Relaxed structures: K2TeBr4I2

In K2TeBr4I2, every K atom was replaced by Li, Na, Ag or Cs. Each began in the structure of K2TeBr4I2, and the atoms and the lattice relaxed within its symmetry.

K2TeBr4I2 (I4/m), relaxed in HSE06:
{"group": "I4/m", "cell": {"a": 7.823, "c": 11.459}, "sites": [["Br", "8h", 0.1667, 0.3032, 0], ["I", "4e", 0, 0, 0.2558], ["K", "4d", 0, 0.5, 0.25], ["Te", "2a", 0, 0, 0]]}

K2TeBr4I2 (I4/m), relaxed in r2SCAN+rVV10:
{"group": "I4/m", "cell": {"a": 7.458, "c": 11.489}, "sites": [["Br", "8h", 0.1842, 0.3141, 0], ["I", "4e", 0, 0, 0.256], ["K", "4d", 0, 0.5, 0.25], ["Te", "2a", 0, 0, 0]]}

Li2TeBr4I2 (I4/m), relaxed in PBEsol:
{"group": "I4/m", "cell": {"a": 8.379, "c": 8.981}, "sites": [["Br", "8h", 0.064, 0.3206, 0], ["I", "4e", 0, 0, 0.3215], ["Li", "4d", 0, 0.5, 0.25], ["Te", "2a", 0, 0, 0]]}

Li2TeBr4I2 (I4/m), relaxed in r2SCAN:
{"group": "I4/m", "cell": {"a": 8.511, "c": 9.101}, "sites": [["Br", "8h", 0.0603, 0.3178, 0], ["I", "4e", 0, 0, 0.3187], ["Li", "4d", 0, 0.5, 0.25], ["Te", "2a", 0, 0, 0]]}

Na2TeBr4I2 (I4/m), unstable to distortion according to a learned potential, relaxed in PBEsol:
{"group": "I4/m", "cell": {"a": 8.251, "c": 9.352}, "sites": [["Br", "8h", 0.1164, 0.3092, 0], ["I", "4e", 0, 0, 0.312], ["Na", "4d", 0, 0.5, 0.25], ["Te", "2a", 0, 0, 0]]}

Na2TeBr4I2 (I4/m), unstable to distortion according to a learned potential, relaxed in r2SCAN:
{"group": "I4/m", "cell": {"a": 8.38, "c": 9.556}, "sites": [["Br", "8h", 0.1051, 0.3095, 0], ["I", "4e", 0, 0, 0.3066], ["Na", "4d", 0, 0.5, 0.25], ["Te", "2a", 0, 0, 0]]}

Ag2TeBr4I2 (I4/m), relaxed in PBEsol:
{"group": "I4/m", "cell": {"a": 8.304, "c": 8.849}, "sites": [["Ag", "4d", 0, 0.5, 0.25], ["Br", "8h", 0.0879, 0.6794, 0], ["I", "4e", 0, 0, 0.3224], ["Te", "2a", 0, 0, 0]]}

Ag2TeBr4I2 (I4/m), relaxed in r2SCAN:
{"group": "I4/m", "cell": {"a": 8.4, "c": 9.045}, "sites": [["Ag", "4d", 0, 0.5, 0.25], ["Br", "8h", 0.0879, 0.6826, 0], ["I", "4e", 0, 0, 0.3183], ["Te", "2a", 0, 0, 0]]}

Cs2TeBr4I2 (I4/mmm), relaxed in HSE06:
{"group": "I4/mmm", "cell": {"a": 8.199, "c": 11.359}, "sites": [["Br", "8h", 0.2337, 0.2337, 0], ["Cs", "4d", 0, 0.5, 0.25], ["I", "4e", 0, 0, 0.2581], ["Te", "2a", 0, 0, 0]]}

Cs2TeBr4I2 (I4/mmm), relaxed in PBEsol:
{"group": "I4/mmm", "cell": {"a": 7.953, "c": 10.951}, "sites": [["Br", "8h", 0.2412, 0.2412, 0], ["Cs", "4d", 0, 0.5, 0.25], ["I", "4e", 0, 0, 0.2671], ["Te", "2a", 0, 0, 0]]}

Cs2TeBr4I2 (I4/mmm), relaxed in r2SCAN+rVV10:
{"group": "I4/mmm", "cell": {"a": 7.946, "c": 11.03}, "sites": [["Br", "8h", 0.2421, 0.2421, 0], ["Cs", "4d", 0, 0.5, 0.25], ["I", "4e", 0, 0, 0.2661], ["Te", "2a", 0, 0, 0]]}

Ag2TeBr4I2 (I4/m), held on the lattice of K2TeBr4I2, relaxed in HSE06:
{"group": "I4/m", "cell": {"a": 7.832, "c": 11.453}, "sites": [["Ag", "4d", 0, 0.5, 0.25], ["Br", "8h", 0.1278, 0.3221, 0], ["I", "4e", 0, 0, 0.2564], ["Te", "2a", 0, 0, 0]]}

Ag2TeBr4I2 (I4/m), held on the lattice of K2TeBr4I2, relaxed in PBEsol:
{"group": "I4/m", "cell": {"a": 7.516, "c": 11.35}, "sites": [["Ag", "4d", 0, 0.5, 0.25], ["Br", "8h", 0.1465, 0.3307, 0], ["I", "4e", 0, 0, 0.2589], ["Te", "2a", 0, 0, 0]]}

Ag2TeBr4I2 (I4/m), held on the lattice of K2TeBr4I2, relaxed in r2SCAN:
{"group": "I4/m", "cell": {"a": 7.637, "c": 11.552}, "sites": [["Ag", "4d", 0, 0.5, 0.25], ["Br", "8h", 0.1464, 0.3263, 0], ["I", "4e", 0, 0, 0.2564], ["Te", "2a", 0, 0, 0]]}
